Relaxed crystal structures

Co(OH)2 (P-3m1), relaxed in r2SCAN:
{"group": "P-3m1", "cell": {"a": 3.169, "c": 4.597}, "sites": [["Co", "1a", 0, 0, 0], ["O", "2d", "1/3", "2/3", 0.2258], ["H", "2d", "1/3", "2/3", 0.4354]]}

VN2H2 (P-3m1), relaxed in r2SCAN:
{"group": "P-3m1", "cell": {"a": 2.96, "c": 5.271}, "sites": [["V", "1a", 0, 0, 0], ["N", "2d", "1/3", "2/3", 0.2009], ["H", "2d", "1/3", "2/3", 0.3935]]}

V2H2O (C2/m), relaxed in r2SCAN:
{"group": "C2/m", "cell": {"a": 4.787, "b": 2.954, "c": 6.82, "beta": 92.68}, "sites": [["V", "4i", 0.3359, 0, 0.8066], ["O", "2a", 0, 0, 0], ["H", "4i", 0.3384, 0, 0.33]]}

V2H2O (P-3m1), no spin, relaxed in r2SCAN:
{"group": "P-3m1", "cell": {"a": 2.763, "c": 5.449}, "sites": [["O", "1a", 0, 0, 0], ["V", "2d", "1/3", "2/3", 0.2518], ["H", "2d", "1/3", "2/3", 0.5991]]}

VMn2H2 (C2/m), relaxed in r2SCAN:
{"group": "C2/m", "cell": {"a": 4.677, "b": 2.881, "c": 6.764, "beta": 92.95}, "sites": [["V", "2a", 0, 0, 0], ["Mn", "4i", 0.3091, 0, 0.6581], ["H", "4i", 0.3516, 0, 0.1424]]}

VMn2H2 (P-3m1), relaxed in PBEsol:
{"group": "P-3m1", "cell": {"a": 2.607, "c": 6.49}, "sites": [["V", "1a", 0, 0, 0], ["Mn", "2d", "1/3", "2/3", 0.352], ["H", "2d", "1/3", "2/3", 0.8165]]}

Sc2FeH2 (I4/mmm), relaxed in r2SCAN:
{"group": "I4/mmm", "cell": {"a": 3.248, "c": 11.823}, "sites": [["Sc", "4e", 0, 0, 0.3536], ["Fe", "2a", 0, 0, 0], ["H", "4d", 0, 0.5, 0.25]]}

Sc2FeH2 (I4/mmm), no spin, relaxed in r2SCAN:
{"group": "I4/mmm", "cell": {"a": 3.202, "c": 11.233}, "sites": [["Sc", "4e", 0, 0, 0.3645], ["Fe", "2a", 0, 0, 0], ["H", "4d", 0, 0.5, 0.25]]}

Cr2CuH2 (I4/mmm), relaxed in PBEsol:
{"group": "I4/mmm", "cell": {"a": 2.628, "c": 11.434}, "sites": [["Cr", "4e", 0, 0, 0.3382], ["Cu", "2a", 0, 0, 0], ["H", "4e", 0, 0, 0.1695]]}

CrNi2H2 (C2/m), relaxed in r2SCAN:
{"group": "C2/m", "cell": {"a": 4.482, "b": 2.759, "c": 6.347, "beta": 91.52}, "sites": [["Cr", "2a", 0, 0, 0], ["Ni", "4i", 0.3251, 0, 0.6594], ["H", "4i", 0.3345, 0, 0.2239]]}

CrNi2H2 (P-3m1), no spin, relaxed in r2SCAN:
{"group": "P-3m1", "cell": {"a": 2.58, "c": 6.288}, "sites": [["Cr", "1a", 0, 0, 0], ["Ni", "2d", "1/3", "2/3", 0.3395], ["H", "2d", "1/3", "2/3", 0.8238]]}

LiNi2H2 (P-3m1), relaxed in PBEsol:
{"group": "P-3m1", "cell": {"a": 2.582, "c": 6.332}, "sites": [["Li", "1a", 0, 0, 0], ["Ni", "2d", "1/3", "2/3", 0.3392], ["H", "2d", "1/3", "2/3", 0.7849]]}

LiCo2H2 (P-3m1), relaxed in r2SCAN:
{"group": "P-3m1", "cell": {"a": 2.611, "c": 6.521}, "sites": [["Li", "1a", 0, 0, 0], ["Co", "2d", "1/3", "2/3", 0.3457], ["H", "2d", "1/3", "2/3", 0.8079]]}

CoNi2H2 (P-3m1), relaxed in r2SCAN:
{"group": "P-3m1", "cell": {"a": 2.565, "c": 6.253}, "sites": [["Co", "1a", 0, 0, 0], ["Ni", "2d", "1/3", "2/3", 0.3389], ["H", "2d", "1/3", "2/3", 0.817]]}

LiCo2H2 (P-3m1), relaxed in PBEsol:
{"group": "P-3m1", "cell": {"a": 2.545, "c": 6.379}, "sites": [["Li", "1a", 0, 0, 0], ["Co", "2d", "1/3", "2/3", 0.3486], ["H", "2d", "1/3", "2/3", 0.792]]}
